Relaxed structures from a DFT study of Mg on Cd's site at the Cd core of the 30° Shockley partial in CdTe (F-43m)

They can include metastable forms and reference structures, such as a clean host or a free molecule. Learned potentials proposed many of the starting structures, and made any amorphous part.

The defect in the perfect supercell (Cd287MgTe288, charge +2), relaxed in r2SCAN:
576
Lattice="24.0947 -22.7167 0 24.0947 22.7167 0 0 0 18.5481" pbc="T T T"
Te 24.095 -19.879 0
Cd 26.772 -18.933 0
Te 18.741 -16.093 0
Te 26.774 -16.092 0
Cd 21.418 -15.147 0
Cd 29.451 -15.146 0
Te 13.387 -12.307 0
Te 21.419 -12.307 0
Te 29.452 -12.305 0
Cd 16.064 -11.361 0
Cd 24.096 -11.361 0
Cd 32.129 -11.358 0
Te 16.064 -8.52 0
Te 24.096 -8.52 0
Te 32.133 -8.518 -0.002
Cd 10.709 -7.574 0
Cd 18.741 -7.574 0
Cd 26.773 -7.575 0
Te 10.71 -4.734 0
Te 18.741 -4.734 0
Te 26.772 -4.734 0
Te 34.804 -4.734 0
Te 42.835 -4.735 0
Cd 5.355 -3.788 0
Cd 13.386 -3.788 0
Cd 21.418 -3.788 0
Cd 29.449 -3.788 0
Cd 37.483 -3.794 -0.002
Te 5.356 -0.948 0
Te 13.387 -0.947 0
Te 21.418 -0.947 0
Te 29.449 -0.948 0
Te 45.512 -0.949 0
Cd 0 -0.003 0
Cd 8.032 -0.001 0
Cd 16.063 0 0
Cd 24.095 -0.002 0
Cd 32.127 -0.003 0
Cd 40.158 -0.004 0
Te 8.033 2.839 0
Te 16.064 2.84 -0.001
Te 24.095 2.839 0
Te 32.127 2.838 0
Te 40.158 2.837 0
Cd 10.71 3.787 0
Cd 18.74 3.787 0
Cd 26.772 3.784 0
Cd 34.804 3.783 0
Cd 42.835 3.783 0
Te 10.711 6.627 -0.001
Te 18.74 6.627 -0.001
Te 26.772 6.625 0
Te 34.805 6.623 0
Cd 13.387 7.576 -0.001
Cd 21.417 7.571 0
Cd 29.45 7.57 0
Cd 37.481 7.569 0
Te 21.418 10.411 -0.001
Te 29.45 10.41 0
Cd 16.064 11.37 -0.001
Cd 24.095 11.356 0
Cd 32.127 11.356 0
Te 24.095 14.197 0
Te 32.127 14.196 0
Cd 18.729 15.14 -0.002
Cd 26.772 15.142 0
Te 26.773 17.983 0
Cd 21.418 18.927 0
Cd 22.756 -18.933 2.319
Te 22.757 -16.093 2.318
Te 30.789 -16.092 2.318
Cd 17.402 -15.148 2.319
Cd 25.434 -15.147 2.319
Te 17.403 -12.307 2.318
Te 25.435 -12.306 2.318
Te 33.466 -12.306 2.318
Cd 12.048 -11.361 2.319
Cd 20.079 -11.361 2.319
Cd 28.112 -11.36 2.318
Te 12.048 -8.52 2.319
Te 20.08 -8.52 2.318
Te 28.114 -8.52 2.318
Te 36.144 -8.519 2.317
Cd 14.725 -7.574 2.319
Cd 22.757 -7.575 2.319
Cd 30.791 -7.574 2.317
Cd 38.824 -7.577 2.309
Te 6.694 -4.734 2.318
Te 14.725 -4.734 2.318
Te 22.756 -4.734 2.318
Te 30.788 -4.734 2.318
Te 38.82 -4.735 2.319
Cd 9.371 -3.788 2.319
Cd 17.402 -3.788 2.319
Cd 25.433 -3.788 2.319
Cd 33.465 -3.789 2.319
Cd 41.497 -3.789 2.319
Te 1.339 -0.948 2.318
Te 9.371 -0.948 2.318
Te 17.402 -0.947 2.318
Te 25.434 -0.947 2.319
Te 33.466 -0.949 2.318
Te 41.497 -0.949 2.318
Cd 4.016 -0.002 2.318
Cd 12.048 -0.001 2.319
Cd 20.079 -0.001 2.319
Cd 28.111 -0.002 2.319
Cd 36.144 -0.007 2.317
Cd 44.173 -0.003 2.319
Te 4.017 2.838 2.318
Te 12.048 2.839 2.318
Te 20.079 2.84 2.318
Te 28.111 2.839 2.318
Te 36.144 2.834 2.317
Te 44.174 2.838 2.318
Cd 6.694 3.784 2.318
Cd 14.725 3.786 2.318
Cd 22.756 3.784 2.319
Cd 30.788 3.784 2.319
Cd 38.82 3.783 2.318
Te 14.724 6.627 2.317
Te 22.756 6.625 2.318
Te 30.789 6.624 2.318
Te 38.82 6.623 2.318
Cd 9.371 7.571 2.318
Cd 17.401 7.574 2.317
Cd 25.433 7.57 2.319
Cd 33.466 7.569 2.319
Te 17.4 10.416 2.315
Te 25.433 10.411 2.318
Te 33.466 10.41 2.319
Cd 12.048 11.357 2.317
Cd 20.078 11.358 2.317
Cd 28.111 11.356 2.319
Te 20.075 14.199 2.315
Te 28.111 14.196 2.319
Cd 22.753 15.142 2.317
Cd 30.788 15.142 2.319
Te 22.756 17.983 2.318
Cd 25.434 18.928 2.319
Te 24.095 -19.879 4.637
Cd 26.772 -18.933 4.637
Te 18.741 -16.093 4.637
Te 26.773 -16.092 4.637
Cd 21.418 -15.147 4.637
Cd 29.45 -15.147 4.637
Te 13.387 -12.307 4.637
Te 21.419 -12.306 4.637
Te 29.45 -12.306 4.637
Cd 16.064 -11.361 4.637
Cd 24.096 -11.361 4.637
Cd 32.127 -11.36 4.637
Te 16.064 -8.52 4.637
Te 24.096 -8.52 4.637
Te 32.128 -8.52 4.637
Cd 10.709 -7.575 4.638
Cd 18.741 -7.575 4.637
Cd 26.774 -7.575 4.636
Cd 34.805 -7.575 4.636
Te 10.709 -4.734 4.637
Te 18.741 -4.734 4.637
Te 26.772 -4.734 4.637
Te 34.804 -4.734 4.637
Te 42.836 -4.734 4.637
Cd 5.354 -3.789 4.637
Cd 13.386 -3.788 4.637
Cd 21.418 -3.788 4.637
Cd 29.449 -3.789 4.637
Cd 37.481 -3.79 4.638
Te 5.355 -0.948 4.637
Te 13.386 -0.948 4.637
Te 21.418 -0.947 4.637
Te 29.45 -0.948 4.637
Te 37.482 -0.949 4.637
Te 45.513 -0.948 4.637
Cd 0 -0.003 4.637
Cd 8.032 -0.002 4.637
Cd 16.063 -0.001 4.637
Cd 24.095 -0.002 4.638
Cd 32.127 -0.003 4.637
Cd 40.158 -0.003 4.637
Te 8.032 2.838 4.637
Te 16.063 2.84 4.636
Te 24.095 2.839 4.637
Te 32.127 2.838 4.637
Te 40.159 2.838 4.637
Cd 10.709 3.784 4.637
Cd 18.74 3.786 4.637
Cd 26.772 3.784 4.637
Cd 34.805 3.781 4.636
Cd 42.835 3.783 4.637
Te 10.709 6.625 4.637
Te 18.739 6.627 4.636
Te 26.772 6.625 4.637
Te 34.805 6.622 4.637
Cd 13.386 7.571 4.637
Cd 21.416 7.571 4.637
Cd 29.45 7.569 4.638
Cd 37.481 7.569 4.637
Te 13.386 10.411 4.636
Te 21.416 10.412 4.636
Te 29.45 10.41 4.637
Cd 16.062 11.359 4.636
Cd 24.094 11.356 4.637
Cd 32.127 11.355 4.638
Te 16.061 14.199 4.633
Te 24.093 14.197 4.636
Te 32.127 14.196 4.637
Cd 18.739 15.142 4.636
Cd 26.77 15.141 4.637
Te 26.772 17.982 4.637
Cd 21.418 18.928 4.638
Cd 22.756 -18.933 6.956
Te 22.757 -16.093 6.955
Te 30.788 -16.092 6.955
Cd 17.402 -15.147 6.956
Cd 25.434 -15.147 6.956
Te 17.403 -12.307 6.956
Te 25.434 -12.306 6.955
Te 33.465 -12.306 6.955
Cd 12.048 -11.361 6.956
Cd 20.08 -11.361 6.956
Cd 28.111 -11.361 6.956
Te 12.048 -8.521 6.956
Te 20.08 -8.52 6.955
Te 28.112 -8.52 6.955
Te 36.142 -8.52 6.955
Cd 14.725 -7.575 6.956
Cd 22.757 -7.575 6.956
Cd 30.789 -7.575 6.956
Cd 38.819 -7.574 6.956
Te 6.693 -4.735 6.955
Te 14.725 -4.734 6.955
Te 22.757 -4.734 6.955
Te 30.788 -4.734 6.956
Te 38.82 -4.734 6.956
Cd 9.37 -3.789 6.956
Cd 17.402 -3.788 6.956
Cd 25.434 -3.789 6.956
Cd 33.465 -3.789 6.956
Cd 41.497 -3.788 6.956
Te 1.339 -0.948 6.955
Te 9.371 -0.948 6.955
Te 17.402 -0.947 6.955
Te 25.434 -0.948 6.955
Te 33.466 -0.948 6.956
Te 41.497 -0.948 6.956
Cd 4.016 -0.003 6.956
Cd 12.047 -0.002 6.956
Cd 20.079 -0.001 6.956
Cd 28.111 -0.002 6.956
Cd 36.143 -0.004 6.956
Cd 44.174 -0.003 6.956
Te 4.016 2.838 6.955
Te 12.048 2.838 6.955
Te 20.078 2.839 6.955
Te 28.111 2.838 6.955
Te 36.143 2.837 6.956
Te 44.174 2.838 6.956
Cd 6.693 3.784 6.956
Cd 14.725 3.784 6.956
Cd 22.756 3.785 6.956
Cd 30.789 3.783 6.956
Cd 38.82 3.783 6.956
Te 14.724 6.625 6.955
Te 22.755 6.626 6.955
Te 30.789 6.624 6.955
Te 38.82 6.624 6.956
Cd 9.37 7.57 6.956
Cd 17.401 7.572 6.956
Cd 25.433 7.57 6.956
Cd 33.466 7.568 6.956
Te 17.4 10.413 6.955
Te 25.433 10.411 6.955
Te 33.466 10.409 6.956
Cd 12.047 11.357 6.956
Cd 20.078 11.357 6.956
Cd 28.11 11.356 6.956
Te 20.077 14.197 6.955
Te 28.109 14.197 6.955
Cd 22.755 15.142 6.956
Cd 30.787 15.141 6.956
Te 22.757 17.982 6.955
Cd 25.434 18.928 6.956
Te 24.095 -19.879 9.274
Cd 26.772 -18.933 9.274
Te 18.741 -16.093 9.274
Te 26.773 -16.093 9.274
Cd 21.418 -15.147 9.275
Cd 29.449 -15.147 9.274
Te 13.387 -12.307 9.274
Te 21.418 -12.307 9.274
Te 29.45 -12.306 9.274
Cd 16.064 -11.361 9.275
Cd 24.095 -11.361 9.275
Cd 32.127 -11.361 9.274
Te 16.064 -8.521 9.274
Te 24.096 -8.52 9.274
Te 32.128 -8.52 9.274
Cd 10.709 -7.575 9.274
Cd 18.741 -7.575 9.274
Cd 26.774 -7.575 9.275
Cd 34.805 -7.575 9.275
Te 10.709 -4.734 9.274
Te 18.741 -4.734 9.274
Te 26.772 -4.734 9.274
Te 34.804 -4.734 9.274
Te 42.836 -4.734 9.274
Cd 5.354 -3.789 9.274
Cd 13.386 -3.788 9.274
Cd 21.418 -3.788 9.274
Cd 29.449 -3.789 9.275
Cd 37.481 -3.79 9.275
Te 5.355 -0.948 9.274
Te 13.386 -0.948 9.274
Te 21.418 -0.948 9.274
Te 29.45 -0.948 9.274
Te 37.482 -0.95 9.275
Te 45.513 -0.948 9.274
Cd 0 -0.003 9.274
Cd 8.032 -0.002 9.274
Cd 16.063 -0.001 9.274
Cd 24.095 -0.002 9.274
Cd 32.127 -0.003 9.275
Cd 40.158 -0.003 9.275
Te 8.032 2.838 9.274
Te 16.063 2.839 9.274
Te 24.095 2.839 9.274
Te 32.127 2.837 9.274
Te 40.158 2.837 9.274
Cd 10.709 3.784 9.274
Cd 18.74 3.786 9.274
Cd 26.772 3.784 9.274
Cd 34.805 3.781 9.276
Cd 42.835 3.783 9.275
Te 10.709 6.625 9.274
Te 18.739 6.627 9.275
Te 26.772 6.625 9.274
Te 34.805 6.622 9.275
Cd 13.386 7.571 9.274
Cd 21.416 7.571 9.274
Cd 29.449 7.569 9.274
Cd 37.481 7.569 9.275
Te 13.386 10.411 9.274
Te 21.416 10.412 9.274
Te 29.45 10.41 9.274
Cd 16.062 11.358 9.275
Cd 24.094 11.356 9.274
Cd 32.127 11.355 9.274
Te 16.061 14.199 9.277
Te 24.093 14.197 9.275
Te 32.127 14.196 9.274
Cd 18.739 15.142 9.275
Cd 26.77 15.141 9.275
Te 26.772 17.982 9.274
Cd 21.418 18.928 9.274
Cd 22.756 -18.933 11.593
Te 22.757 -16.093 11.593
Te 30.788 -16.092 11.592
Cd 17.402 -15.148 11.593
Cd 25.434 -15.147 11.593
Te 17.403 -12.307 11.593
Te 25.435 -12.306 11.593
Te 33.466 -12.306 11.592
Cd 12.048 -11.361 11.593
Cd 20.079 -11.361 11.593
Cd 28.112 -11.36 11.593
Te 12.048 -8.521 11.592
Te 20.08 -8.52 11.593
Te 28.114 -8.52 11.593
Te 36.143 -8.519 11.594
Cd 14.725 -7.575 11.593
Cd 22.757 -7.575 11.593
Cd 30.791 -7.574 11.594
Cd 38.824 -7.578 11.602
Te 6.694 -4.734 11.593
Te 14.725 -4.734 11.592
Te 22.756 -4.734 11.593
Te 30.788 -4.734 11.593
Te 38.82 -4.735 11.593
Cd 9.371 -3.788 11.593
Cd 17.402 -3.788 11.593
Cd 25.433 -3.788 11.593
Cd 33.465 -3.79 11.593
Cd 41.497 -3.79 11.593
Te 1.339 -0.948 11.593
Te 9.371 -0.948 11.592
Te 17.402 -0.947 11.592
Te 25.433 -0.948 11.592
Te 33.465 -0.949 11.593
Te 41.497 -0.949 11.593
Cd 4.016 -0.003 11.593
Cd 12.048 -0.001 11.593
Cd 20.079 -0.001 11.593
Cd 28.111 -0.002 11.593
Cd 36.144 -0.008 11.596
Cd 44.173 -0.003 11.593
Te 4.016 2.838 11.593
Te 12.048 2.839 11.593
Te 20.079 2.84 11.592
Te 28.111 2.838 11.592
Te 36.144 2.834 11.594
Te 44.174 2.837 11.593
Cd 6.693 3.784 11.593
Cd 14.725 3.786 11.593
Cd 22.756 3.784 11.592
Cd 30.788 3.784 11.593
Cd 38.819 3.782 11.593
Te 14.724 6.627 11.593
Te 22.756 6.625 11.592
Te 30.788 6.624 11.592
Te 38.82 6.623 11.593
Cd 9.371 7.57 11.593
Cd 17.401 7.574 11.594
Cd 25.433 7.57 11.593
Cd 33.466 7.569 11.593
Te 17.4 10.415 11.595
Te 25.433 10.411 11.592
Te 33.466 10.41 11.592
Cd 12.048 11.357 11.594
Cd 20.078 11.358 11.594
Cd 28.111 11.356 11.593
Te 20.075 14.198 11.596
Te 28.111 14.196 11.592
Cd 22.753 15.142 11.595
Cd 30.788 15.142 11.593
Te 22.756 17.982 11.592
Cd 25.433 18.928 11.593
Te 24.095 -19.879 13.911
Cd 26.772 -18.933 13.912
Te 18.741 -16.094 13.911
Te 26.773 -16.092 13.911
Cd 21.418 -15.148 13.912
Cd 29.45 -15.146 13.912
Te 13.387 -12.307 13.911
Te 21.419 -12.307 13.911
Te 29.452 -12.305 13.911
Cd 16.064 -11.361 13.912
Cd 24.095 -11.361 13.912
Cd 32.129 -11.359 13.911
Te 16.064 -8.52 13.911
Te 24.096 -8.52 13.911
Te 32.133 -8.518 13.912
Cd 10.709 -7.575 13.911
Cd 18.741 -7.575 13.911
Cd 26.773 -7.575 13.911
Cd 34.811 -7.577 13.92
Te 10.71 -4.734 13.911
Te 18.741 -4.734 13.911
Te 26.772 -4.734 13.911
Te 34.804 -4.735 13.912
Te 42.835 -4.735 13.911
Cd 5.355 -3.789 13.911
Cd 13.386 -3.788 13.911
Cd 21.418 -3.788 13.911
Cd 29.449 -3.788 13.912
Cd 37.482 -3.795 13.914
Te 37.483 -0.955 13.914
Te 5.356 -0.948 13.911
Te 13.387 -0.947 13.911
Te 21.418 -0.947 13.911
Te 29.449 -0.948 13.911
Te 45.512 -0.949 13.911
Cd -0.001 -0.003 13.912
Cd 8.032 -0.001 13.911
Cd 16.063 0 13.911
Cd 24.095 -0.002 13.911
Cd 32.127 -0.003 13.912
Cd 40.158 -0.004 13.912
Te 8.033 2.839 13.911
Te 16.064 2.84 13.911
Te 24.095 2.839 13.911
Te 32.127 2.838 13.911
Te 40.158 2.836 13.911
Cd 10.71 3.786 13.912
Cd 18.74 3.786 13.911
Cd 26.772 3.784 13.911
Cd 34.804 3.782 13.912
Cd 42.835 3.782 13.912
Te 10.711 6.627 13.911
Te 18.74 6.627 13.911
Te 26.772 6.625 13.911
Te 34.804 6.623 13.911
Cd 13.387 7.576 13.912
Cd 21.417 7.571 13.911
Cd 29.45 7.57 13.911
Cd 37.481 7.569 13.912
Te 13.388 10.416 13.912
Te 21.418 10.411 13.911
Te 29.45 10.41 13.911
Cd 16.064 11.37 13.911
Cd 24.095 11.356 13.911
Cd 32.127 11.356 13.911
Te 16.044 14.213 13.944
Te 24.095 14.197 13.911
Te 32.127 14.196 13.911
Cd 18.729 15.139 13.913
Cd 26.772 15.142 13.911
Te 26.773 17.983 13.911
Cd 21.417 18.927 13.912
Cd 22.755 -18.936 16.23
Te 22.756 -16.094 16.23
Te 30.791 -16.091 16.229
Cd 17.402 -15.148 16.23
Cd 25.433 -15.148 16.23
Te 17.403 -12.307 16.23
Te 25.435 -12.307 16.23
Te 33.47 -12.301 16.229
Cd 12.048 -11.361 16.23
Cd 20.079 -11.361 16.23
Cd 28.112 -11.361 16.23
Cd 36.143 -11.347 16.229
Te 12.048 -8.52 16.23
Te 20.08 -8.52 16.23
Te 28.113 -8.52 16.23
Te 36.182 -8.503 16.229
Cd 14.725 -7.574 16.23
Cd 22.757 -7.574 16.23
Cd 30.79 -7.574 16.23
Mg 38.82 -7.558 16.23
Te 38.819 -4.757 16.23
Te 6.694 -4.734 16.23
Te 14.725 -4.734 16.23
Te 22.756 -4.734 16.23
Te 30.787 -4.734 16.23
Cd 9.371 -3.788 16.23
Cd 17.402 -3.787 16.23
Cd 25.433 -3.788 16.23
Cd 33.465 -3.789 16.23
Cd 41.493 -3.795 16.23
Te 41.494 -0.955 16.23
Te 1.339 -0.948 16.23
Te 9.371 -0.947 16.23
Te 17.402 -0.947 16.23
Te 25.433 -0.947 16.23
Te 33.466 -0.949 16.23
Cd 4.016 -0.002 16.23
Cd 12.048 0 16.23
Cd 20.079 -0.001 16.23
Cd 28.111 -0.002 16.23
Cd 36.143 -0.004 16.23
Cd 44.17 -0.008 16.23
Te 4.017 2.838 16.23
Te 12.049 2.84 16.229
Te 20.079 2.84 16.229
Te 28.111 2.838 16.229
Te 36.143 2.836 16.23
Te 44.173 2.834 16.23
Cd 6.694 3.785 16.23
Cd 14.725 3.788 16.23
Cd 22.756 3.785 16.23
Cd 30.788 3.784 16.23
Cd 38.82 3.783 16.23
Te 14.725 6.628 16.229
Te 22.756 6.625 16.229
Te 30.788 6.624 16.23
Te 38.82 6.623 16.23
Cd 9.373 7.574 16.23
Cd 17.401 7.576 16.23
Cd 25.433 7.57 16.23
Cd 33.466 7.569 16.23
Te 17.4 10.416 16.229
Te 25.434 10.411 16.229
Te 33.466 10.41 16.23
Cd 20.078 11.357 16.23
Cd 28.111 11.356 16.23
Te 20.078 14.197 16.23
Te 28.111 14.197 16.23
Cd 22.755 15.142 16.23
Cd 30.788 15.142 16.23
Te 22.757 17.982 16.23
Cd 25.434 18.928 16.23
Cd 34.812 -7.576 18.539
Te 37.483 -0.954 18.546
Te 13.388 10.416 18.546
Te 16.044 14.214 18.515
